Relaxed structures from a DFT study of As on N's site in Si3N4 (P63/m)

They can include metastable forms and reference structures, such as a clean host or a free molecule. Learned potentials proposed many of the starting structures, and made any amorphous part.

A periodic cell (AsN95Si72, charge -1, net moment 1 μB), relaxed in HSE06:
168
Lattice="0 -13.173 0 11.4082 -6.5865 0 -3.8027 6.5865 11.6245" pbc="T T T"
N 8.658 -15.385 0.725
Si 5.459 -14.677 0.715
Si 10.037 -14.341 0.726
N 5.268 -12.954 0.733
N 1.388 -11.202 0.732
N 8.958 -11.238 0.737
Si -0.204 -10.512 0.728
Si 7.384 -10.509 0.738
N 0.007 -8.794 0.728
N 4.785 -8.712 0.732
Si 1.591 -8.105 0.733
Si 6.199 -7.727 0.741
N 1.431 -6.383 0.73
N 8.996 -6.396 0.741
N 5.188 -4.614 0.72
Si 3.603 -3.893 0.724
N 3.887 -2.191 0.715
Si 2.542 -14.286 0.752
N 7.53 -8.795 0.795
Si 9.12 -8.138 0.777
N 1.169 -2.121 0.845
Si 0.147 -2.669 2.118
N 10.394 -17.6 2.183
Si 7.83 -15.857 2.169
N 6.258 -15.134 2.175
N 10.002 -13.39 2.173
N 2.462 -13.346 2.211
Si 5.19 -12.014 2.185
Si 9.822 -11.66 2.183
Si 2.228 -11.643 2.19
N 3.815 -10.963 2.173
N 6.583 -10.994 2.198
Si 4.008 -9.25 2.178
N 2.418 -8.567 2.185
N 9.973 -8.522 2.24
N 6.185 -6.778 2.192
Si 1.385 -5.43 2.184
Si 8.982 -5.44 2.187
Si 6.011 -5.056 2.182
N 0.004 -4.417 2.238
N 2.799 -4.421 2.169
N 7.606 -4.392 2.181
N 8.631 -15.349 3.611
Si 5.378 -14.693 3.606
Si 10.032 -14.328 3.626
N 5.217 -12.968 3.631
N 1.376 -11.193 3.635
N 8.973 -11.211 3.637
Si -0.212 -10.501 3.635
Si 7.394 -10.494 3.643
N -0.001 -8.787 3.635
N 4.813 -8.752 3.629
Si 1.591 -8.112 3.636
Si 6.215 -7.734 3.639
N 1.423 -6.392 3.634
N 5.175 -4.603 3.632
Si 3.583 -3.905 3.623
N 0.975 -2.165 3.632
N 3.785 -2.191 3.608
Si 2.384 -1.164 3.627
N 7.585 -8.777 3.673
Si 9.169 -8.085 3.678
N 8.988 -6.36 3.659
Si 7.801 -2.653 5.046
Si 5.185 -12.025 5.084
Si 2.209 -11.653 5.084
N 3.804 -10.983 5.079
N 6.587 -11.003 5.096
Si 4.017 -9.269 5.078
N 2.432 -8.567 5.085
N -1.399 -6.792 5.072
N 6.193 -6.783 5.09
Si 1.377 -5.432 5.077
Si 8.974 -5.412 5.101
Si -1.589 -5.069 5.083
Si 6.004 -5.057 5.086
N -0.003 -4.39 5.106
N 2.775 -4.413 5.07
N 7.594 -4.371 5.088
Si 0.194 -2.667 5.077
N -1.396 -1.97 5.111
N 6.201 -1.979 5.054
N 2.375 -0.199 5.08
N -1.019 2.18 5.093
N 8.605 -15.312 6.479
N 5.205 -12.983 6.528
N 1.377 -11.197 6.542
N 8.982 -11.206 6.542
Si -0.207 -10.49 6.543
Si 7.397 -10.502 6.546
N 0.014 -8.781 6.541
N 4.845 -8.783 6.52
Si 1.608 -8.1 6.536
Si -1.363 -7.73 6.537
Si 6.229 -7.742 6.535
N 1.441 -6.377 6.529
N 9.018 -6.37 6.55
N 5.152 -4.636 6.533
Si 3.571 -3.918 6.527
N 3.74 -2.202 6.479
N 0.985 -2.148 6.537
Si 5.323 -1.542 6.49
Si 2.387 -1.147 6.525
N 7.605 -8.783 6.556
Si 9.191 -8.098 6.555
N -1.171 -6.711 7.926
Si 7.708 -2.689 7.872
N 6.065 -2.1 7.914
Si 5.192 -12.046 7.99
N 3.816 -10.992 7.979
N 6.598 -11.022 7.998
Si 4.052 -9.285 7.973
N 2.493 -8.537 7.969
N 6.19 -6.805 7.992
Si 1.377 -5.424 7.978
Si 5.991 -5.079 7.99
Si -1.549 -5.028 7.979
N 2.78 -4.415 7.985
N 7.588 -4.41 7.959
N 0.028 -4.345 8.003
Si 0.209 -2.637 7.995
N -1.387 -1.967 8.002
N 2.392 -0.201 7.982
Si -2.424 1.168 8.002
Si 2.22 1.518 7.988
N -1.025 2.208 8.004
N 0.147 -8.789 9.442
N 4.855 -8.803 9.43
N 7.612 -8.802 9.449
Si 1.714 -8.096 9.439
Si 6.235 -7.76 9.44
N 1.419 -6.377 9.441
N 5.154 -4.652 9.446
Si 3.582 -3.92 9.442
N 3.749 -2.209 9.42
N 0.992 -2.114 9.444
Si 5.351 -1.564 9.43
Si 2.414 -1.141 9.441
N -2.384 0.209 9.446
N 5.197 0.174 9.435
N 1.39 1.961 9.443
Si -0.187 2.689 9.45
Si 7.415 -10.527 9.45
Si -1.03 -7.564 9.457
N -2.391 -4.62 9.451
Si -2.217 -1.517 9.452
As -3.125 5.12 9.581
N 3.822 -10.998 10.89
N 6.599 -11.029 10.9
Si 4.066 -9.292 10.892
N 2.519 -8.526 10.898
N 6.179 -6.823 10.893
Si 1.378 -5.418 10.906
Si 5.998 -5.095 10.903
Si -1.532 -5.014 10.918
N 7.59 -4.452 10.91
N 2.785 -4.411 10.9
N 0.041 -4.326 10.895
Si 0.213 -2.622 10.896
N 6.007 -2.081 10.944
N -1.387 -1.966 10.901
N 2.4 -0.204 10.903
Si 5.193 1.114 10.898
Si -2.417 1.163 10.902
Si 2.224 1.517 10.899
N -1.012 2.198 10.892
N -1.099 -6.68 10.974
Si 7.609 -2.748 11.307

A periodic cell (AsN95Si72, charge +1, net moment 1 μB), relaxed in HSE06:
168
Lattice="0 -13.173 0 11.4082 -6.5865 0 -3.8027 6.5865 11.6245" pbc="T T T"
N 8.678 -15.387 0.728
Si 5.793 -14.47 0.727
Si 10.044 -14.323 0.73
N 5.352 -12.832 0.726
N 8.955 -11.222 0.727
N 1.382 -11.137 0.728
Si -0.224 -10.486 0.73
Si 7.389 -10.486 0.725
N 0 -8.782 0.732
N 7.605 -8.782 0.723
N 4.817 -8.731 0.727
Si 1.588 -8.123 0.73
Si 9.189 -8.117 0.725
Si 6.238 -7.743 0.725
N 1.349 -6.408 0.728
N 9.044 -6.393 0.727
N 5.224 -4.805 0.726
Si 3.586 -4.368 0.727
As 3.803 -2.195 0.729
N 0.832 -2.121 0.726
Si 2.029 -0.921 0.727
N 10.401 -17.591 2.188
Si 7.909 -15.88 2.205
N 6.399 -15.041 2.217
N 9.987 -13.385 2.188
N 2.221 -13.283 2.217
Si 5.199 -11.949 2.201
Si 9.786 -11.665 2.184
Si 2.193 -11.556 2.205
N 3.802 -10.946 2.181
N 6.592 -10.943 2.2
Si 4.018 -9.228 2.184
N 9.984 -8.58 2.2
N 2.428 -8.543 2.188
N 6.241 -6.823 2.2
Si 1.306 -5.496 2.205
Si 9.013 -5.452 2.184
Si 6.066 -5.114 2.201
N 2.788 -4.608 2.216
N -0.027 -4.407 2.181
N 7.633 -4.406 2.181
Si 0.143 -2.696 2.201
N 3.803 -2.195 3.52
Si 5.422 -14.67 3.613
N 5.19 -12.951 3.62
N 8.973 -11.213 3.642
N 0 -8.782 3.644
N 4.817 -8.75 3.642
N 9.027 -6.383 3.642
N 5.202 -4.605 3.62
Si 3.598 -3.947 3.613
N 1.016 -2.202 3.62
Si 2.388 -1.142 3.613
N 8.687 -15.391 3.663
Si 10.045 -14.322 3.653
N 1.38 -11.127 3.663
Si -0.224 -10.485 3.652
Si 7.401 -10.487 3.654
N 7.605 -8.782 3.676
Si 1.587 -8.124 3.653
Si 9.185 -8.106 3.654
Si 6.231 -7.752 3.654
N 1.341 -6.414 3.663
Si 5.179 -12.014 5.089
Si 2.209 -11.64 5.092
N 3.802 -10.975 5.09
N 6.583 -11 5.092
Si 4.012 -9.259 5.092
N 2.429 -8.555 5.103
N -1.411 -6.792 5.103
N 6.196 -6.787 5.092
Si 1.371 -5.44 5.092
Si 8.989 -5.432 5.092
Si -1.593 -5.068 5.092
Si 6.02 -5.064 5.089
N -0.001 -4.393 5.089
N 2.786 -4.421 5.067
N 7.608 -4.391 5.09
Si 0.21 -2.681 5.089
Si 7.829 -2.679 5.092
N -1.37 -1.972 5.092
N 6.238 -1.963 5.067
N 2.384 -0.202 5.067
N -1.018 2.174 5.103
N 8.627 -15.349 6.548
N 5.206 -12.972 6.533
N 1.374 -11.2 6.547
N 8.979 -11.202 6.538
Si 7.394 -10.498 6.542
N 4.822 -8.761 6.538
N 7.605 -8.782 6.549
Si 9.198 -8.107 6.542
Si 6.225 -7.74 6.542
N 1.407 -6.383 6.547
N 9.015 -6.382 6.538
N 5.177 -4.609 6.533
Si 3.589 -3.913 6.522
N 1.026 -2.178 6.533
N 3.803 -2.195 6.488
Si 5.397 -1.521 6.522
Si 2.422 -1.152 6.522
Si -0.212 -10.5 6.554
N 0 -8.782 6.581
Si 1.594 -8.106 6.555
Si -1.382 -7.739 6.555
Si 5.185 -12.021 7.985
N 3.805 -10.98 7.99
N 6.586 -11.006 7.987
Si 4.025 -9.266 7.989
N 2.433 -8.552 8.011
N -1.416 -6.79 8.011
N 6.189 -6.787 7.988
Si 1.378 -5.426 7.989
Si -1.593 -5.054 7.989
Si 6.011 -5.066 7.985
N 0.001 -4.388 7.99
N 2.782 -4.41 7.976
N 7.602 -4.392 7.99
Si 0.213 -2.672 7.985
Si 7.813 -2.68 7.989
N -1.367 -1.966 7.988
N 6.231 -1.973 7.976
N 2.396 -0.204 7.976
Si -2.432 1.148 7.989
Si 2.217 1.52 7.989
N -1.017 2.169 8.011
Si 7.381 -10.486 9.434
N 4.883 -8.805 9.419
Si 6.242 -7.736 9.434
N 5.169 -4.623 9.436
N -2.421 -4.541 9.419
Si 3.598 -3.9 9.418
N 1.017 -2.165 9.436
N 3.803 -2.195 9.388
Si -2.215 -1.537 9.434
Si 5.381 -1.52 9.418
Si 2.429 -1.166 9.418
N -2.462 0.174 9.419
N 5.222 0.202 9.436
N 7.605 -8.782 9.45
Si 1.619 -8.083 9.465
Si -1.415 -7.729 9.465
N 1.391 -6.364 9.457
N 1.399 1.978 9.457
Si -0.205 2.64 9.465
N -2.79 4.387 9.457
N 0 -8.782 9.558
Si 5.209 -12.039 10.894
N 3.83 -10.993 10.898
N 6.599 -11.006 10.897
Si 4.106 -9.294 10.877
N 2.596 -8.455 10.862
N 6.183 -6.798 10.897
N -1.58 -6.697 10.862
Si 1.397 -5.362 10.876
Si 5.983 -5.078 10.895
Si -1.609 -4.969 10.877
N 0 -4.36 10.898
N 2.789 -4.355 10.873
N 7.578 -4.406 10.898
Si 7.748 -2.695 10.876
Si 0.216 -2.641 10.895
N -1.373 -1.955 10.897
N 6.18 -1.993 10.873
N 2.439 -0.238 10.873
Si -2.497 1.091 10.877
Si 2.263 1.471 10.876
N -1.015 1.98 10.862

A periodic cell (AsN95Si72, charge +1, net moment 1 μB), relaxed in HSE06:
168
Lattice="0 -13.173 0 11.4082 -6.5865 0 -3.8027 6.5865 11.6245" pbc="T T T"
N 8.658 -15.37 0.723
Si 5.417 -14.693 0.725
Si 10.039 -14.324 0.723
N 5.219 -12.971 0.735
N 1.365 -11.198 0.74
N 8.968 -11.22 0.726
Si -0.225 -10.497 0.732
Si 7.38 -10.527 0.729
N 0.003 -8.783 0.724
N 7.559 -8.808 0.748
N 4.804 -8.742 0.731
Si 1.589 -8.102 0.731
Si 6.21 -7.739 0.736
N 1.417 -6.375 0.723
N 9.011 -6.405 0.737
N 5.181 -4.614 0.719
Si 3.596 -3.909 0.725
N 3.823 -2.195 0.704
Si 2.448 -1.15 0.745
Si 9.143 -8.134 0.764
N 1.017 -2.147 0.811
N 10.386 -17.592 2.184
Si 7.826 -15.857 2.16
N 6.239 -15.148 2.169
N 2.401 -13.376 2.196
N 10.01 -13.374 2.17
Si 5.177 -12.023 2.193
Si 2.209 -11.655 2.192
Si 9.813 -11.652 2.179
N 3.8 -10.979 2.172
N 6.579 -11.011 2.184
Si 4.007 -9.261 2.179
N 2.423 -8.56 2.178
N 10.01 -8.572 2.205
N 6.195 -6.788 2.183
Si 1.377 -5.426 2.175
Si 8.984 -5.442 2.184
Si 6.013 -5.065 2.178
N -0.004 -4.382 2.189
N 2.783 -4.407 2.171
N 7.606 -4.396 2.171
Si 0.2 -2.664 2.24
N 8.627 -15.342 3.598
Si 5.386 -14.701 3.616
Si 10.032 -14.326 3.618
N 5.205 -12.977 3.634
N 1.373 -11.202 3.64
N 8.973 -11.207 3.63
Si -0.213 -10.5 3.635
Si 7.388 -10.502 3.635
N 0 -8.785 3.635
N 4.822 -8.766 3.624
N 7.595 -8.786 3.644
Si 1.591 -8.109 3.628
Si 6.221 -7.741 3.632
N 1.404 -6.384 3.621
N 9.011 -6.383 3.642
N 5.173 -4.615 3.627
Si 3.588 -3.914 3.628
N 3.794 -2.198 3.618
Si 2.419 -1.153 3.647
Si 9.184 -8.109 3.653
N 1.012 -2.167 3.675
Si 7.809 -2.666 5.029
Si 5.18 -12.031 5.088
Si 2.211 -11.651 5.09
N 3.804 -10.983 5.085
N 6.581 -11.008 5.087
Si 4.025 -9.271 5.075
N 2.441 -8.557 5.077
N -1.396 -6.79 5.069
N 6.198 -6.789 5.082
Si 1.373 -5.434 5.067
Si 8.984 -5.426 5.088
Si -1.595 -5.069 5.077
Si 6.011 -5.065 5.079
N -0.005 -4.391 5.099
N 2.776 -4.423 5.076
N 7.603 -4.383 5.078
Si 0.198 -2.672 5.112
N -1.386 -1.975 5.101
N 6.211 -1.988 5.064
N 2.396 -0.2 5.094
N -1.018 2.18 5.092
N 8.625 -15.321 6.459
N 5.207 -12.993 6.534
N 1.379 -11.199 6.548
N 8.968 -11.199 6.528
Si -0.205 -10.495 6.539
Si 7.379 -10.497 6.537
N 4.854 -8.785 6.519
N 7.605 -8.783 6.547
Si 1.617 -8.107 6.524
Si 9.19 -8.101 6.546
Si -1.352 -7.737 6.52
Si 6.233 -7.738 6.53
N 1.417 -6.384 6.523
N 9.021 -6.374 6.543
N 5.165 -4.633 6.533
Si 3.577 -3.941 6.533
N 3.756 -2.222 6.517
Si 5.341 -1.549 6.504
Si 2.407 -1.152 6.539
N 0.023 -8.781 6.553
N 1 -2.154 6.553
N -1.196 -6.692 7.922
Si 1.341 -5.419 7.948
Si 7.752 -2.689 7.852
N 6.113 -2.082 7.946
Si 5.191 -12.058 7.995
N 3.82 -10.999 7.991
N 6.588 -11.02 7.995
Si 4.078 -9.296 7.972
N 2.513 -8.532 7.965
N 6.197 -6.795 7.988
Si 6.004 -5.073 7.986
Si -1.579 -4.985 7.966
N 2.779 -4.474 8.002
N 7.605 -4.397 7.976
N 0.012 -4.337 8.001
Si 0.207 -2.624 8.005
N -1.387 -1.963 8
N 2.402 -0.207 7.994
Si -2.418 1.16 7.992
Si 2.223 1.513 7.991
N -1.03 2.212 8
Si 7.391 -10.507 9.446
N 0.132 -8.801 9.441
N 4.856 -8.791 9.436
N 7.608 -8.79 9.447
Si 1.739 -8.196 9.438
As -3.082 -7.818 9.447
Si 6.237 -7.743 9.439
Si -0.619 -7.297 9.444
N 1.166 -6.456 9.442
N -2.411 -4.604 9.446
N 5.17 -4.632 9.442
Si 3.582 -3.94 9.443
N 3.76 -2.229 9.445
Si 5.355 -1.583 9.446
Si -2.221 -1.513 9.45
Si 2.42 -1.148 9.449
N -2.392 0.215 9.445
N 5.208 0.155 9.447
N 1.388 1.972 9.446
Si -0.199 2.672 9.444
N 1.004 -2.133 9.452
N 3.819 -10.999 10.892
N 6.588 -11.019 10.898
Si 4.077 -9.296 10.898
N 2.513 -8.532 10.911
N 6.199 -6.795 10.891
Si 1.341 -5.418 10.937
Si 6.004 -5.073 10.897
Si -1.579 -4.984 10.927
N 2.779 -4.473 10.883
N 7.605 -4.397 10.915
N 0.012 -4.337 10.894
Si 0.209 -2.624 10.9
N 6.112 -2.082 10.947
N -1.386 -1.962 10.9
N 2.401 -0.207 10.905
Si 5.191 1.115 10.899
Si -2.418 1.16 10.898
Si 2.223 1.513 10.901
N -1.03 2.212 10.888
N -1.196 -6.691 10.967
Si 7.751 -2.689 11.042

A periodic cell (AsN95Si72), relaxed in HSE06:
168
Lattice="0 -13.173 0 11.4082 -6.5865 0 -3.8027 6.5865 11.6245" pbc="T T T"
N 8.684 -15.395 0.727
Si 5.743 -14.499 0.726
Si 10.042 -14.325 0.728
N 5.353 -12.836 0.726
N 8.956 -11.221 0.725
N 1.386 -11.128 0.727
Si -0.221 -10.488 0.728
Si 7.387 -10.488 0.724
N 0 -8.782 0.727
N 7.605 -8.782 0.725
N 4.818 -8.732 0.725
Si 1.587 -8.121 0.728
Si 9.192 -8.119 0.724
Si 6.238 -7.74 0.724
N 1.339 -6.409 0.727
N 9.042 -6.393 0.725
N 5.221 -4.805 0.726
Si 3.586 -4.312 0.727
As 3.803 -2.196 0.726
N 0.834 -2.119 0.726
Si 2.079 -0.95 0.727
N 10.404 -17.596 2.186
Si 7.904 -15.874 2.204
N 6.408 -15.032 2.222
N 9.982 -13.385 2.186
N 2.209 -13.281 2.223
Si 5.197 -11.96 2.197
Si 9.789 -11.664 2.181
Si 2.19 -11.564 2.204
N 3.802 -10.948 2.182
N 6.589 -10.943 2.2
Si 4.018 -9.233 2.181
N 9.985 -8.582 2.2
N 2.431 -8.538 2.186
N 6.242 -6.821 2.2
Si 1.314 -5.495 2.204
Si 9.009 -5.45 2.181
Si 6.058 -5.107 2.197
N 2.792 -4.621 2.223
N -0.025 -4.407 2.182
N 7.632 -4.405 2.182
Si 0.153 -2.693 2.197
Si 5.41 -14.683 3.616
Si 10.045 -14.323 3.65
N 5.188 -12.955 3.62
N 8.972 -11.211 3.638
Si -0.224 -10.486 3.65
N 0 -8.782 3.632
N 4.819 -8.751 3.639
Si 1.587 -8.124 3.649
N 9.025 -6.385 3.638
N 5.201 -4.603 3.62
Si 3.593 -3.931 3.616
N 1.019 -2.202 3.62
Si 2.405 -1.147 3.617
N 8.694 -15.398 3.665
N 1.383 -11.118 3.665
Si 7.399 -10.489 3.651
N 7.605 -8.782 3.676
Si 9.186 -8.108 3.651
Si 6.231 -7.75 3.652
N 1.331 -6.417 3.665
N 3.803 -2.196 3.667
Si 5.176 -12.019 5.085
Si 2.206 -11.639 5.094
N 3.802 -10.975 5.09
N 6.582 -11.002 5.09
Si 4.014 -9.26 5.089
N 2.434 -8.551 5.098
N -1.417 -6.79 5.099
N 6.195 -6.785 5.09
Si 1.371 -5.443 5.094
Si 8.987 -5.433 5.089
Si -1.593 -5.067 5.089
Si 6.017 -5.06 5.086
N -0.002 -4.393 5.09
N 2.785 -4.432 5.074
N 7.609 -4.392 5.09
Si 0.215 -2.681 5.086
Si 7.831 -2.678 5.094
N -1.368 -1.973 5.09
N 6.248 -1.958 5.074
N 2.375 -0.196 5.074
N -1.017 2.167 5.098
N 8.633 -15.354 6.55
N 5.205 -12.974 6.532
N 1.375 -11.193 6.55
N 8.979 -11.196 6.533
Si 7.392 -10.499 6.539
N 0 -8.782 6.538
N 4.828 -8.764 6.533
N 7.605 -8.782 6.548
Si 9.199 -8.109 6.539
Si 6.226 -7.739 6.539
N 1.4 -6.386 6.549
N 9.009 -6.386 6.533
N 5.176 -4.608 6.532
Si 3.585 -3.912 6.525
N 1.027 -2.178 6.532
N 3.803 -2.196 6.529
Si 5.398 -1.526 6.525
Si 2.425 -1.149 6.525
Si -0.214 -10.499 6.552
Si 1.594 -8.11 6.551
Si -1.379 -7.738 6.552
Si 5.183 -12.023 7.984
N 3.806 -10.979 7.987
N 6.587 -11.009 7.985
Si 4.027 -9.265 7.986
N 2.444 -8.545 8.003
N -1.427 -6.784 8.003
N 6.187 -6.787 7.985
Si 1.374 -5.432 7.993
Si -1.595 -5.053 7.986
Si 6.01 -5.064 7.984
N 0 -4.387 7.987
N 2.78 -4.415 7.979
N 7.602 -4.393 7.987
Si 0.215 -2.673 7.984
Si 7.819 -2.681 7.993
N -1.365 -1.964 7.985
N 6.236 -1.972 7.979
N 2.393 -0.2 7.979
Si -2.432 1.145 7.986
Si 2.215 1.525 7.993
N -1.017 2.156 8.003
Si 7.382 -10.487 9.432
N 0 -8.782 9.409
N 4.891 -8.812 9.414
N 7.606 -8.782 9.447
Si 6.241 -7.736 9.432
N 5.169 -4.623 9.435
N -2.419 -4.531 9.414
Si 3.595 -3.901 9.42
N 1.018 -2.165 9.435
N 3.803 -2.196 9.399
Si -2.215 -1.537 9.432
Si 5.383 -1.523 9.42
Si 2.43 -1.163 9.42
N -2.472 0.17 9.414
N 5.221 0.201 9.435
Si 1.607 -8.096 9.461
Si -1.398 -7.734 9.461
N 1.386 -6.367 9.457
N 1.398 1.983 9.458
Si -0.209 2.656 9.461
N -2.784 4.384 9.458
Si 5.206 -12.037 10.893
N 3.829 -10.992 10.895
N 6.601 -11.01 10.894
Si 4.101 -9.288 10.875
N 2.605 -8.445 10.855
N 6.178 -6.798 10.894
N -1.594 -6.694 10.855
Si 1.394 -5.373 10.88
Si 5.986 -5.076 10.893
Si -1.612 -4.978 10.875
N -0.001 -4.361 10.895
N 2.786 -4.357 10.873
N 7.58 -4.406 10.895
Si 7.759 -2.692 10.88
Si 0.216 -2.646 10.893
N -1.371 -1.952 10.894
N 6.183 -1.995 10.873
N 2.44 -0.235 10.873
Si -2.488 1.092 10.875
Si 2.255 1.479 10.88
N -1.011 1.966 10.855

A periodic cell (AsN95Si72), relaxed in HSE06:
168
Lattice="0 -13.173 0 11.4082 -6.5865 0 -3.8027 6.5865 11.6245" pbc="T T T"
N 8.652 -15.369 0.721
Si 5.412 -14.687 0.718
Si 10.037 -14.33 0.724
N 5.246 -12.963 0.735
N 1.381 -11.198 0.735
N 8.961 -11.225 0.736
Si -0.21 -10.504 0.729
Si 7.379 -10.511 0.738
N 0.004 -8.787 0.727
N 4.795 -8.728 0.738
Si 1.59 -8.102 0.734
Si 6.202 -7.731 0.745
N 1.416 -6.375 0.728
N 9.012 -6.402 0.741
N 5.18 -4.614 0.723
Si 3.595 -3.905 0.726
N 3.818 -2.194 0.719
Si 2.447 -1.14 0.745
N 7.546 -8.795 0.783
Si 9.129 -8.133 0.777
N 1.008 -2.143 0.816
N 10.393 -17.594 2.183
Si 7.82 -15.853 2.158
N 6.235 -15.149 2.167
N 2.398 -13.373 2.203
N 10.01 -13.376 2.17
Si 5.184 -12.02 2.187
Si 2.214 -11.652 2.19
Si 9.812 -11.652 2.184
N 3.804 -10.976 2.178
N 6.58 -11.001 2.196
Si 4.006 -9.259 2.183
N 2.422 -8.559 2.184
N 10.006 -8.571 2.215
N 6.191 -6.781 2.193
Si 1.376 -5.425 2.181
Si 8.986 -5.439 2.185
Si 6.012 -5.06 2.182
N -0.005 -4.381 2.196
N 2.782 -4.408 2.173
N 7.607 -4.394 2.175
Si 0.198 -2.66 2.246
N 8.624 -15.341 3.595
Si 5.384 -14.697 3.61
Si 10.03 -14.325 3.619
N 5.208 -12.972 3.633
N 1.376 -11.195 3.639
N 8.975 -11.205 3.637
Si -0.212 -10.499 3.635
Si 7.39 -10.5 3.643
N -0.002 -8.784 3.633
N 4.82 -8.761 3.63
Si 1.589 -8.107 3.634
Si 6.22 -7.739 3.638
N 1.405 -6.382 3.628
N 9.01 -6.38 3.645
N 5.172 -4.611 3.631
Si 3.586 -3.908 3.628
N 3.792 -2.193 3.615
Si 2.416 -1.149 3.649
N 7.594 -8.783 3.658
Si 9.182 -8.107 3.662
N 1.01 -2.164 3.681
Si 7.806 -2.66 5.029
Si 5.184 -12.028 5.089
Si 2.212 -11.645 5.091
N 3.806 -10.98 5.086
N 6.588 -11.008 5.096
Si 4.021 -9.267 5.08
N 2.436 -8.559 5.081
N -1.398 -6.79 5.065
N 6.199 -6.789 5.088
Si 1.38 -5.434 5.08
Si 8.983 -5.423 5.091
Si -1.591 -5.069 5.084
Si 6.008 -5.064 5.083
N -0.001 -4.39 5.102
N 2.776 -4.413 5.073
N 7.6 -4.381 5.077
Si 0.198 -2.672 5.118
N -1.387 -1.974 5.107
N 6.205 -1.986 5.058
N 2.39 -0.192 5.093
N -1.018 2.178 5.092
N 8.615 -15.317 6.459
N 5.209 -12.989 6.534
N 1.379 -11.198 6.549
N 8.984 -11.201 6.54
Si -0.205 -10.491 6.541
Si 7.394 -10.504 6.547
N 0.018 -8.782 6.54
N 4.846 -8.783 6.525
Si 1.613 -8.101 6.535
Si -1.353 -7.727 6.525
Si 6.231 -7.744 6.536
N 1.444 -6.377 6.53
N 9.021 -6.374 6.545
N 5.158 -4.637 6.531
Si 3.575 -3.925 6.531
N 3.743 -2.208 6.489
Si 5.326 -1.548 6.496
Si 2.399 -1.144 6.539
N 7.606 -8.786 6.553
Si 9.191 -8.101 6.554
N 0.992 -2.14 6.556
Si 7.712 -2.696 7.836
N -1.146 -6.693 7.908
N 6.069 -2.113 7.923
Si 5.196 -12.056 7.998
N 3.823 -10.998 7.993
N 6.598 -11.025 8.001
Si 4.056 -9.288 7.978
N 2.493 -8.542 7.972
N 6.194 -6.803 7.992
Si 1.371 -5.424 7.979
Si 5.994 -5.079 7.988
Si -1.543 -5.012 7.975
N 2.784 -4.425 7.992
N 7.595 -4.408 7.968
N 0.033 -4.334 8.004
Si 0.213 -2.627 8.012
N -1.384 -1.959 8.006
N 2.406 -0.203 7.994
Si -2.418 1.164 7.996
Si 2.225 1.517 7.994
N -1.026 2.208 8.003
Si 7.414 -10.522 9.45
N 0.141 -8.796 9.443
N 4.847 -8.79 9.438
Si 1.713 -8.107 9.44
Si 6.234 -7.753 9.443
Si -0.981 -7.531 9.447
N 1.381 -6.389 9.445
N -2.391 -4.618 9.449
N 5.163 -4.641 9.446
Si 3.581 -3.927 9.447
N 3.764 -2.215 9.449
Si 5.365 -1.585 9.448
As 8.295 -1.336 9.449
N -2.397 0.215 9.449
N 5.214 0.155 9.449
N 1.388 1.955 9.448
Si -0.186 2.681 9.446
N 7.61 -8.798 9.451
N 1.003 -2.117 9.457
Si -2.219 -1.514 9.454
Si 2.424 -1.142 9.453
N 3.822 -10.998 10.895
N 6.599 -11.025 10.9
Si 4.056 -9.288 10.896
N 2.492 -8.542 10.908
N 6.196 -6.803 10.893
Si 1.372 -5.424 10.912
Si 5.994 -5.08 10.903
Si -1.543 -5.011 10.923
N 2.785 -4.425 10.901
N 7.595 -4.408 10.93
N 0.034 -4.333 10.897
Si 0.214 -2.627 10.903
N -1.383 -1.959 10.904
N 2.405 -0.204 10.912
Si 5.196 1.117 10.9
Si -2.419 1.163 10.902
Si 2.225 1.516 10.903
N -1.027 2.208 10.889
N -1.147 -6.692 10.986
N 6.069 -2.113 10.975
Si 7.712 -2.697 11.062
